Relaxed structures from a DFT study of C on Si's site next to N on Si's site in Si (Fd-3m)

They can include metastable forms and reference structures, such as a clean host or a free molecule. Learned potentials proposed many of the starting structures, and made any amorphous part.

A periodic cell (CNSi254, charge -1), relaxed in DD-r2SCAN (8.5% exact exchange):
256
Lattice="-10.8755 10.8755 10.8755 10.8755 -10.8755 10.8755 10.8755 10.8755 -10.8755" pbc="T T T"
Si 8.158 10.872 -8.15
Si 14.947 6.799 -6.799
Si 6.814 9.51 -6.776
Si 12.227 9.51 -6.794
Si 10.872 5.44 -5.425
Si 8.186 8.155 -5.403
Si 5.455 10.879 -5.422
Si 14.954 4.082 -4.072
Si 6.803 6.787 -4.078
Si 12.239 6.804 -4.059
Si 4.084 9.516 -4.076
Si 6.823 12.237 -4.055
Si 9.568 9.512 -4.021
Si 10.872 2.73 -2.714
Si 2.721 5.44 -2.715
Si 8.173 5.446 -2.709
Si 13.602 5.448 -2.706
Si 5.446 8.155 -2.718
Si 2.722 10.881 -2.72
Si 8.202 10.883 -2.673
Si 5.438 13.628 -2.748
Si 10.962 8.175 -2.626
Si 14.947 1.356 -1.356
Si 20.392 1.352 -1.353
Si 1.366 4.077 -1.353
Si 6.803 4.077 -1.368
Si 12.239 4.096 -1.35
Si 17.688 4.051 -1.374
Si 4.082 6.8 -1.355
Si 1.362 9.522 -1.356
Si 6.809 9.516 -1.355
Si 4.083 12.254 -1.376
Si 9.54 6.811 -1.344
Si 5.445 0.008 -0.003
Si 16.309 -0.004 0.005
Si 2.727 2.714 0.001
Si 13.593 2.723 0.003
Si 19.036 2.706 0.006
Si 8.186 2.752 0
Si 0.011 5.432 0.005
Si 5.446 5.437 0
Si 16.34 5.409 -0.026
Si 10.962 5.529 0.021
Si 2.721 8.16 0.005
Si 8.172 8.167 0.012
Si 5.441 10.883 -0.007
Si 2.714 13.608 -0.017
Si 2.71 19.023 -0.003
Si 0.004 21.742 0.001
Si 4.074 -1.357 1.356
Si 14.95 -1.365 1.364
Si 1.358 1.36 1.36
Si 6.814 1.379 1.355
Si 12.227 1.361 1.355
Si 17.67 1.356 1.367
Si 4.084 4.079 1.362
Si 9.568 4.134 1.358
Si 14.959 4.086 1.355
Si 1.362 6.799 1.367
Si 6.809 6.8 1.361
Si 12.376 6.933 1.37
Si 4.083 9.519 1.364
Si 9.544 9.52 1.365
Si 1.357 12.242 1.355
Si 6.806 12.231 1.359
Si 4.077 14.954 1.354
Si 1.339 17.654 1.355
Si -1.361 20.385 1.362
Si 5.433 -2.715 2.717
Si 16.321 -2.723 2.728
Si 2.717 0.001 2.722
Si 8.159 0.005 2.717
Si 13.592 0.002 2.721
Si -0.003 2.72 2.724
Si 5.455 2.732 2.724
Si 10.878 2.73 2.72
Si 16.311 2.723 2.721
Si 2.722 5.435 2.726
Si 8.202 5.482 2.729
Si 13.599 5.453 2.715
Si 5.441 8.148 2.728
Si -0.005 8.158 2.721
Si 10.997 8.284 2.737
Si 2.716 10.876 2.721
Si 8.172 10.879 2.724
Si -0.012 13.591 2.72
Si 5.437 13.59 2.712
Si 2.713 16.31 2.717
Si -0.015 19.014 2.724
Si 9.516 -4.073 4.073
Si 6.794 -1.353 4.076
Si 12.233 -1.36 4.08
Si -1.362 1.361 4.087
Si 4.083 1.366 4.081
Si 9.514 1.367 4.082
Si 14.959 1.361 4.087
Si 1.357 4.079 4.087
Si 6.823 4.1 4.082
Si 12.24 4.092 4.074
Si -1.378 6.804 4.075
Si 4.083 6.779 4.099
Si 9.592 6.87 4.062
Si 1.357 9.51 4.087
Si 6.806 9.514 4.076
Si -1.374 12.229 4.074
Si 4.078 12.236 4.081
Si 1.351 14.955 4.082
Si 6.791 14.952 4.073
Si -1.382 17.645 4.082
Si 10.87 -5.424 5.443
Si 2.718 -2.718 5.444
Si 8.161 -2.715 5.427
Si 13.602 -2.72 5.435
Si 5.436 0 5.444
Si 10.873 0.003 5.441
Si -2.723 2.73 5.442
Si 13.593 2.73 5.436
Si -0.012 5.44 5.442
Si 10.883 5.459 5.431
Si -2.811 8.175 5.352
Si 8.172 8.159 5.437
Si -0.012 10.875 5.436
Si 5.437 10.867 5.435
Si -2.742 13.586 5.431
Si 2.715 13.596 5.441
Si 8.142 13.598 5.443
Si 5.433 16.308 5.427
Si 0.003 0 5.451
Si 2.718 2.715 5.451
Si 8.153 2.722 5.451
Si 5.438 5.407 5.473
Si 2.714 8.138 5.453
Si 14.956 4.134 6.746
Si 12.252 6.87 6.721
Si -1.416 9.512 6.746
Si -4.152 12.217 6.721
Si 6.812 -4.094 6.771
Si 12.241 -4.073 6.798
Si 4.083 -1.366 6.807
Si 9.511 -1.361 6.803
Si 1.364 1.354 6.812
Si 6.789 1.354 6.817
Si 12.232 1.366 6.8
Si -1.355 4.072 6.81
Si 9.521 4.09 6.793
Si -4.093 6.811 6.773
Si 1.356 6.77 6.821
Si 6.806 6.79 6.798
Si 4.077 9.509 6.799
Si 9.518 9.527 6.796
Si 1.351 12.237 6.8
Si 6.791 12.228 6.797
Si -1.372 14.948 6.793
Si 4.081 4.026 6.854
Si 5.464 -2.747 8.129
Si -2.728 5.446 8.141
Si 13.585 5.482 8.111
Si -5.449 8.167 8.141
Si -0.034 8.155 8.128
Si 10.877 8.159 8.141
Si -2.764 10.884 8.111
Si -5.441 13.592 8.141
Si 10.87 -8.153 8.172
Si 8.163 -5.446 8.15
Si 10.887 -2.715 8.153
Si 2.724 -0.006 8.174
Si 8.145 -0.009 8.169
Si 5.418 2.631 8.249
Si 0.008 2.71 8.18
Si 10.863 2.722 8.161
Si 2.71 5.391 8.203
Si 8.148 5.42 8.166
Si 5.438 8.147 8.158
Si 2.713 10.872 8.155
Si 8.153 10.872 8.16
Si 5.433 13.582 8.153
Si 4.119 -4.079 9.517
Si 9.543 -4.094 9.502
Si 6.797 -1.401 9.517
Si 9.497 1.354 9.525
Si -4.069 4.077 9.51
Si 6.783 4.053 9.531
Si 12.231 4.1 9.49
Si -6.798 6.8 9.505
Si -1.359 6.787 9.511
Si 4.077 6.784 9.521
Si 9.516 6.79 9.508
Si -4.082 9.516 9.505
Si 1.339 9.51 9.5
Si 6.793 9.511 9.521
Si -6.796 12.231 9.508
Si -1.382 12.237 9.491
Si -1.283 1.341 9.59
Si 1.377 4.001 9.59
Si 1.5 -1.351 9.654
Si 4.069 1.217 9.654
Si 8.185 -2.747 10.849
Si 10.87 0 10.878
Si 8.064 2.631 10.896
Si -2.703 2.716 10.879
Si -5.437 5.437 10.867
Si 0.001 5.421 10.879
Si 5.426 5.421 10.887
Si 10.841 5.407 10.876
Si 8.156 8.147 10.876
Si -2.719 8.155 10.867
Si 2.71 8.152 10.868
Si -0.015 10.879 10.859
Si 3.079 -2.582 11.015
Si 5.299 -0.361 11.015
Si 0.122 0.016 11.004
Si 2.702 2.596 11.004
N 4.437 -1.719 11.877
Si 9.511 -6.793 12.235
Si 6.797 -4.079 12.195
Si 9.507 -1.365 12.23
Si 6.66 1.218 12.245
Si 4.073 4.049 12.241
Si 9.46 4.026 12.233
Si -1.357 4.075 12.247
Si -4.082 6.8 12.231
Si 1.362 6.787 12.234
Si 6.793 6.784 12.237
Si -1.361 9.517 12.23
Si 1.5 1.218 12.564
Si 5.3 -2.582 13.234
Si 8.145 -5.427 13.587
Si 8.14 -0.006 13.59
Si 5.31 2.596 13.612
Si 0.003 2.715 13.608
Si -2.722 5.44 13.592
Si 2.714 5.421 13.599
Si 8.111 5.391 13.604
Si 0.004 8.156 13.587
C 2.414 0.304 13.9
Si 4.069 -3.942 14.814
Si 6.66 -1.351 14.814
Si 1.5 -1.032 14.814
Si 3.75 1.218 14.814
Si 6.723 4.001 14.937
Si 6.789 -6.779 14.95
Si -1.367 1.377 14.973
Si 1.34 4.085 14.973
Si 4.08 6.787 14.952
Si 5.418 -5.347 16.227
Si 2.702 -2.592 16.192
Si 5.31 0.016 16.192
Si 0.003 0.012 16.31
Si 2.705 2.714 16.31
Si 5.435 5.421 16.312
Si 4.073 -1.355 17.645
Si 1.34 1.377 17.681
Si -1.358 4.076 17.672
Si 4.066 4.075 17.671
Si 2.715 0.003 19.017
Si 1.362 -1.362 20.383

A periodic cell (CNSi254, net moment 1 μB), relaxed in r2SCAN:
256
Lattice="-10.8885 10.8885 10.8885 10.8885 -10.8885 10.8885 10.8885 10.8885 -10.8885" pbc="T T T"
Si 9.526 9.521 -9.523
Si 8.168 10.886 -8.159
Si 14.965 6.808 -6.807
Si 6.823 9.523 -6.784
Si 12.242 9.522 -6.803
Si 10.885 5.448 -5.431
Si 8.195 8.165 -5.411
Si 5.461 10.893 -5.429
Si 14.972 4.087 -4.078
Si 6.813 6.797 -4.081
Si 12.255 6.813 -4.064
Si 4.089 9.53 -4.08
Si 6.831 12.253 -4.061
Si 9.579 9.524 -4.029
Si 5.445 13.642 -2.75
Si 10.885 2.734 -2.717
Si 2.722 5.442 -2.723
Si 8.183 5.452 -2.713
Si 13.618 5.456 -2.709
Si 5.451 8.165 -2.723
Si 2.724 10.894 -2.723
Si 8.21 10.893 -2.68
Si 10.972 8.185 -2.632
Si 14.965 1.358 -1.357
Si 20.415 1.352 -1.351
Si 1.369 4.084 -1.351
Si 6.813 4.084 -1.368
Si 12.255 4.101 -1.352
Si 17.709 4.057 -1.375
Si 4.088 6.805 -1.36
Si 1.364 9.534 -1.357
Si 6.815 9.528 -1.358
Si 4.087 12.27 -1.378
Si 1.362 20.412 -1.363
Si 9.552 6.818 -1.347
Si 5.454 0.007 0.001
Si 16.332 -0.002 0.002
Si 2.73 2.718 0.005
Si 13.609 2.727 0.004
Si 19.058 2.711 0.007
Si 8.195 2.754 0
Si 0.01 5.441 0.007
Si 5.451 5.443 0
Si 16.358 5.416 -0.024
Si 10.973 5.533 0.02
Si 2.723 8.167 0.002
Si 8.176 8.172 0.007
Si -0.005 10.89 0.004
Si 5.445 10.895 -0.009
Si 2.718 13.625 -0.016
Si 2.715 19.045 0.001
Si 0.003 21.769 0.005
Si 4.082 -1.36 1.359
Si 9.525 -1.358 1.356
Si 14.971 -1.364 1.363
Si 1.36 1.361 1.364
Si 6.823 1.381 1.358
Si 12.242 1.363 1.357
Si 17.691 1.358 1.369
Si 4.089 4.085 1.365
Si 9.579 4.136 1.359
Si 14.977 4.09 1.357
Si 1.364 6.808 1.369
Si 6.815 6.807 1.363
Si 12.391 6.937 1.372
Si 4.086 9.528 1.363
Si 9.54 9.531 1.366
Si 6.808 12.248 1.358
Si 1.359 12.257 1.357
Si 4.08 14.973 1.356
Si 1.341 17.676 1.358
Si 5.444 -2.722 2.722
Si 16.342 -2.723 2.73
Si 2.722 0 2.726
Si 8.168 0.006 2.721
Si 13.611 0.003 2.723
Si -0.003 2.724 2.728
Si 5.461 2.736 2.728
Si 10.891 2.732 2.724
Si 16.33 2.727 2.725
Si 2.724 5.442 2.729
Si 8.21 5.485 2.728
Si 13.614 5.457 2.72
Si -0.005 8.169 2.724
Si 5.445 8.157 2.73
Si 10.992 8.286 2.727
Si 2.719 10.888 2.723
Si 8.169 10.89 2.725
Si -0.01 13.608 2.724
Si 5.44 13.607 2.715
Si 2.716 16.331 2.721
Si -0.014 19.037 2.728
Si 9.527 -4.074 4.076
Si 6.802 -1.354 4.081
Si 12.249 -1.359 4.085
Si -1.364 1.364 4.091
Si 4.088 1.368 4.086
Si 9.524 1.368 4.087
Si 14.977 1.362 4.092
Si 1.358 4.086 4.091
Si 6.831 4.104 4.088
Si 12.254 4.093 4.08
Si -1.379 6.813 4.079
Si 4.087 6.787 4.105
Si 9.599 6.871 4.069
Si 1.359 9.522 4.092
Si 6.808 9.524 4.083
Si -1.371 12.245 4.08
Si 4.081 12.25 4.085
Si 9.504 12.267 4.102
Si 1.354 14.974 4.087
Si 6.796 14.972 4.076
Si -1.383 17.667 4.088
Si 2.721 -2.72 5.45
Si 8.169 -2.716 5.435
Si 13.618 -2.719 5.442
Si 5.442 0.001 5.45
Si 10.886 0.004 5.448
Si -2.726 2.734 5.448
Si 13.61 2.732 5.443
Si -0.012 5.448 5.448
Si 10.897 5.462 5.437
Si -2.811 8.185 5.361
Si 8.179 8.166 5.44
Si -0.01 10.889 5.443
Si 5.44 10.88 5.442
Si -2.74 13.602 5.437
Si 2.717 13.613 5.448
Si 5.438 16.329 5.435
Si 10.878 -5.422 5.455
Si 0.002 0 5.455
Si 2.722 2.72 5.455
Si 8.162 2.725 5.457
Si 5.445 5.415 5.477
Si 2.718 8.149 5.459
Si 8.144 13.621 5.455
Si 12.264 6.871 6.735
Si -4.149 12.235 6.735
Si 9.528 -6.806 6.805
Si 6.82 -4.098 6.78
Si 12.258 -4.074 6.807
Si 4.088 -1.367 6.814
Si 9.523 -1.362 6.811
Si 1.365 1.356 6.816
Si 6.797 1.356 6.825
Si 12.246 1.368 6.809
Si -1.357 4.079 6.817
Si 9.531 4.094 6.802
Si 14.975 4.136 6.755
Si -4.096 6.818 6.781
Si 1.358 6.779 6.828
Si 6.813 6.797 6.807
Si -1.414 9.524 6.755
Si 4.08 9.521 6.808
Si 9.533 9.528 6.801
Si 6.796 12.241 6.807
Si 1.354 12.252 6.809
Si -1.372 14.967 6.802
Si 4.086 4.031 6.859
Si 5.469 -2.748 8.14
Si 13.605 5.485 8.123
Si -0.032 8.165 8.138
Si -2.764 10.893 8.124
Si 10.878 -8.156 8.19
Si 8.171 -5.45 8.162
Si 10.899 -2.716 8.164
Si 2.725 -0.004 8.18
Si 8.155 -0.007 8.179
Si 0.008 2.713 8.185
Si 10.876 2.725 8.171
Si 2.717 5.4 8.209
Si 8.158 5.428 8.175
Si -2.73 5.452 8.151
Si -5.45 8.172 8.158
Si 5.445 8.159 8.166
Si 10.893 8.166 8.155
Si 2.716 10.886 8.166
Si 8.168 10.888 8.165
Si -5.444 13.606 8.155
Si 5.438 13.6 8.164
Si 5.425 2.638 8.256
Si 4.124 -4.083 9.529
Si 9.554 -4.098 9.513
Si 6.805 -1.402 9.529
Si 9.509 1.356 9.537
Si -4.075 4.084 9.52
Si 6.792 4.058 9.541
Si 12.246 4.104 9.502
Si -6.807 6.807 9.519
Si -1.362 6.797 9.52
Si 4.082 6.796 9.531
Si 9.527 6.797 9.521
Si -4.085 9.529 9.519
Si 1.341 9.524 9.511
Si 6.805 9.522 9.528
Si -6.802 12.248 9.526
Si -1.382 12.253 9.502
Si -1.29 1.346 9.594
Si 1.376 4.011 9.594
Si 1.502 -1.351 9.66
Si 4.073 1.219 9.66
Si 8.194 -2.748 10.864
Si 8.077 2.638 10.908
Si -2.71 2.717 10.889
Si -5.443 5.442 10.882
Si 0.005 5.432 10.889
Si 5.439 5.434 10.895
Si 10.856 5.415 10.888
Si -2.721 8.165 10.882
Si 2.715 8.166 10.88
Si 8.168 8.159 10.888
Si -0.014 10.893 10.872
Si 3.079 -2.584 11.028
Si 5.306 -0.357 11.028
Si 0.104 0.004 11.009
Si 2.718 2.618 11.009
N 4.42 -1.699 11.913
Si 9.523 -6.801 12.25
Si 6.805 -4.083 12.209
Si 9.52 -1.366 12.245
Si 9.474 4.031 12.247
Si -4.083 6.805 12.245
Si 1.362 6.802 12.247
Si 6.673 1.22 12.261
Si -1.356 4.078 12.251
Si 4.079 4.07 12.255
Si 6.803 6.796 12.252
Si 1.478 1.244 12.543
Si 5.306 -2.584 13.255
Si 8.155 -5.433 13.604
Si 8.154 -0.004 13.608
Si 5.325 2.618 13.616
Si -0.009 2.731 13.65
Si -2.72 5.442 13.611
Si 2.72 5.441 13.614
Si 8.125 5.4 13.617
Si 0.003 8.17 13.604
C 2.377 0.345 13.957
Si 4.073 -3.951 14.831
Si 6.673 -1.351 14.831
Si 1.478 -1.069 14.855
Si 3.791 1.244 14.855
Si 6.797 -6.787 14.967
Si 6.739 4.011 14.958
Si 1.343 4.107 14.99
Si 4.087 6.802 14.971
Si 5.426 -5.355 16.25
Si 2.718 -2.603 16.23
Si 5.325 0.004 16.23
Si -0.009 0.038 16.342
Si 2.684 2.731 16.343
Si 5.444 5.432 16.329
Si 4.079 -1.357 17.682
Si 1.343 1.378 17.718
Si 4.082 4.078 17.69
Si 2.72 0.002 19.053

A periodic cell (CNSi254, charge -1), relaxed in r2SCAN:
256
Lattice="-10.8885 10.8885 10.8885 10.8885 -10.8885 10.8885 10.8885 10.8885 -10.8885" pbc="T T T"
Si 8.168 10.885 -8.16
Si 14.965 6.807 -6.807
Si 6.822 9.522 -6.784
Si 12.242 9.521 -6.802
Si 10.885 5.447 -5.431
Si 8.195 8.165 -5.409
Si 5.461 10.892 -5.429
Si 14.972 4.087 -4.077
Si 6.811 6.795 -4.083
Si 12.253 6.813 -4.064
Si 4.089 9.528 -4.081
Si 6.831 12.252 -4.06
Si 9.579 9.524 -4.026
Si 5.445 13.644 -2.751
Si 10.885 2.734 -2.718
Si 2.724 5.446 -2.718
Si 8.183 5.452 -2.713
Si 13.618 5.455 -2.71
Si 5.453 8.165 -2.721
Si 2.725 10.894 -2.724
Si 8.212 10.896 -2.676
Si 10.975 8.185 -2.629
Si 14.965 1.357 -1.358
Si 20.416 1.353 -1.354
Si 1.367 4.082 -1.354
Si 6.811 4.082 -1.369
Si 12.253 4.101 -1.352
Si 17.709 4.056 -1.375
Si 4.087 6.808 -1.356
Si 1.364 9.533 -1.358
Si 6.817 9.527 -1.356
Si 4.088 12.269 -1.378
Si 9.552 6.819 -1.346
Si 5.452 0.008 -0.003
Si 16.328 -0.004 0.005
Si 2.73 2.717 0.001
Si 13.609 2.726 0.003
Si 19.059 2.709 0.005
Si 8.195 2.755 0
Si 0.011 5.439 0.005
Si 5.453 5.444 0
Si 16.359 5.415 -0.026
Si 10.975 5.535 0.02
Si 2.725 8.17 0.005
Si 8.182 8.177 0.012
Si 5.447 10.896 -0.007
Si 2.717 13.624 -0.016
Si 2.713 19.046 -0.003
Si 0.004 21.768 0.001
Si 4.079 -1.358 1.357
Si 14.968 -1.366 1.366
Si 1.359 1.362 1.362
Si 6.822 1.38 1.357
Si 12.242 1.363 1.357
Si 17.691 1.357 1.369
Si 4.089 4.084 1.363
Si 9.579 4.138 1.359
Si 14.977 4.091 1.357
Si 1.364 6.807 1.369
Si 6.817 6.808 1.363
Si 12.39 6.941 1.371
Si 4.087 9.53 1.366
Si 9.556 9.532 1.367
Si 6.814 12.246 1.36
Si 1.358 12.256 1.357
Si 4.082 14.972 1.356
Si 1.341 17.676 1.357
Si -1.363 20.409 1.363
Si 5.44 -2.719 2.72
Si 16.34 -2.726 2.732
Si 2.72 0.001 2.726
Si 8.168 0.005 2.72
Si 13.609 0.002 2.725
Si -0.003 2.724 2.727
Si 5.461 2.736 2.728
Si 10.891 2.733 2.724
Si 16.33 2.726 2.724
Si 2.725 5.441 2.729
Si 8.212 5.489 2.732
Si 13.616 5.46 2.718
Si -0.005 8.167 2.724
Si 5.447 8.158 2.732
Si 11.01 8.292 2.739
Si 2.719 10.889 2.725
Si 8.182 10.892 2.727
Si -0.012 13.607 2.724
Si 5.444 13.606 2.715
Si 2.716 16.33 2.72
Si -0.015 19.037 2.728
Si 9.528 -4.078 4.077
Si 6.802 -1.355 4.081
Si 12.248 -1.362 4.085
Si -1.363 1.362 4.092
Si 4.088 1.368 4.086
Si 9.525 1.368 4.086
Si 14.977 1.362 4.091
Si 1.358 4.084 4.092
Si 6.831 4.105 4.087
Si 12.254 4.096 4.079
Si -1.38 6.812 4.08
Si 4.088 6.787 4.104
Si 9.603 6.878 4.067
Si 1.358 9.521 4.092
Si 6.814 9.525 4.081
Si -1.375 12.244 4.079
Si 4.083 12.25 4.085
Si 1.353 14.973 4.086
Si 6.799 14.97 4.077
Si -1.384 17.666 4.087
Si 10.883 -5.431 5.45
Si 8.171 -2.718 5.433
Si 13.618 -2.723 5.441
Si 10.886 0.003 5.448
Si -2.726 2.733 5.449
Si 13.61 2.733 5.442
Si -0.012 5.447 5.449
Si 10.896 5.466 5.437
Si -2.814 8.185 5.358
Si 8.182 8.168 5.443
Si -0.012 10.888 5.442
Si 5.444 10.879 5.441
Si -2.745 13.602 5.437
Si 2.718 13.612 5.448
Si 8.152 13.614 5.45
Si 5.439 16.327 5.433
Si 2.721 -2.721 5.45
Si 0.003 0 5.457
Si 5.442 0 5.45
Si 2.721 2.718 5.457
Si 8.163 2.725 5.457
Si 5.445 5.414 5.479
Si 2.717 8.148 5.459
Si 12.267 6.878 6.73
Si -4.157 12.231 6.73
Si 6.82 -4.099 6.779
Si 12.256 -4.078 6.806
Si 4.088 -1.367 6.815
Si 9.522 -1.362 6.811
Si 1.366 1.355 6.82
Si 6.797 1.356 6.825
Si 12.247 1.368 6.808
Si -1.356 4.077 6.818
Si 9.532 4.095 6.801
Si 14.974 4.138 6.754
Si -4.098 6.819 6.782
Si 1.358 6.778 6.829
Si 6.814 6.798 6.806
Si -1.417 9.524 6.754
Si 4.082 9.521 6.807
Si 9.53 9.538 6.804
Si 6.799 12.242 6.806
Si 1.353 12.251 6.808
Si -1.374 14.966 6.801
Si 4.086 4.031 6.862
Si 5.471 -2.75 8.139
Si 13.602 5.489 8.121
Si -0.034 8.165 8.138
Si -2.768 10.896 8.121
Si 10.883 -8.162 8.181
Si 8.173 -5.452 8.16
Si 10.9 -2.718 8.162
Si 2.727 -0.006 8.184
Si 8.154 -0.009 8.179
Si 0.008 2.713 8.19
Si 10.876 2.725 8.171
Si 2.713 5.398 8.212
Si 8.157 5.427 8.176
Si -2.731 5.452 8.15
Si -5.456 8.177 8.151
Si 5.444 8.157 8.168
Si 10.89 8.168 8.151
Si 2.716 10.885 8.165
Si 8.163 10.885 8.17
Si -5.447 13.608 8.151
Si 5.439 13.598 8.162
Si 5.424 2.635 8.259
Si 4.124 -4.083 9.529
Si 9.554 -4.099 9.513
Si 6.804 -1.403 9.529
Si 9.508 1.356 9.536
Si -4.074 4.082 9.522
Si 6.791 4.058 9.542
Si 12.246 4.105 9.502
Si -6.806 6.808 9.516
Si -1.361 6.795 9.522
Si 4.082 6.792 9.532
Si 9.528 6.798 9.519
Si -4.087 9.528 9.516
Si 1.341 9.522 9.511
Si 6.801 9.523 9.532
Si -6.804 12.246 9.519
Si -1.384 12.252 9.502
Si -1.285 1.343 9.602
Si 1.378 4.006 9.602
Si 1.502 -1.353 9.665
Si 4.074 1.219 9.665
Si 8.194 -2.75 10.862
Si 10.883 0 10.891
Si 8.074 2.635 10.909
Si -2.706 2.72 10.892
Si -5.444 5.444 10.88
Si 0.001 5.427 10.892
Si 5.433 5.427 10.9
Si 10.854 5.414 10.889
Si -2.723 8.165 10.88
Si 2.713 8.162 10.881
Si 8.166 8.157 10.889
Si -0.015 10.892 10.872
Si 3.082 -2.585 11.027
Si 5.306 -0.361 11.027
Si 0.122 0.016 11.016
Si 2.706 2.599 11.016
N 4.44 -1.72 11.893
Si 9.522 -6.801 12.25
Si 6.804 -4.083 12.209
Si 9.519 -1.367 12.245
Si 9.471 4.031 12.248
Si -4.087 6.808 12.246
Si 1.364 6.795 12.249
Si -1.363 9.528 12.244
Si 6.668 1.219 12.259
Si -1.359 4.08 12.261
Si 4.078 4.054 12.255
Si 6.801 6.792 12.251
Si 1.5 1.221 12.577
Si 5.306 -2.585 13.252
Si 8.154 -5.433 13.603
Si 8.15 -0.006 13.606
Si 5.317 2.599 13.628
Si 0.003 2.718 13.625
Si -2.725 5.446 13.609
Si 2.718 5.428 13.615
Si 8.121 5.398 13.62
Si 0.004 8.165 13.603
C 2.413 0.308 13.92
Si 4.074 -3.948 14.832
Si 6.669 -1.353 14.832
Si 1.5 -1.035 14.833
Si 3.756 1.221 14.833
Si 6.797 -6.787 14.968
Si -1.369 1.379 14.991
Si 6.732 4.006 14.955
Si 1.342 4.09 14.991
Si 4.085 6.795 14.969
Si 5.425 -5.353 16.247
Si 2.705 -2.596 16.211
Si 5.317 0.016 16.211
Si 0.003 0.013 16.33
Si 2.708 2.718 16.33
Si 5.441 5.427 16.332
Si 4.078 -1.357 17.666
Si 1.342 1.379 17.702
Si -1.36 4.081 17.693
Si 4.072 4.08 17.692
Si 2.718 0.003 19.04
Si 1.364 -1.364 20.407
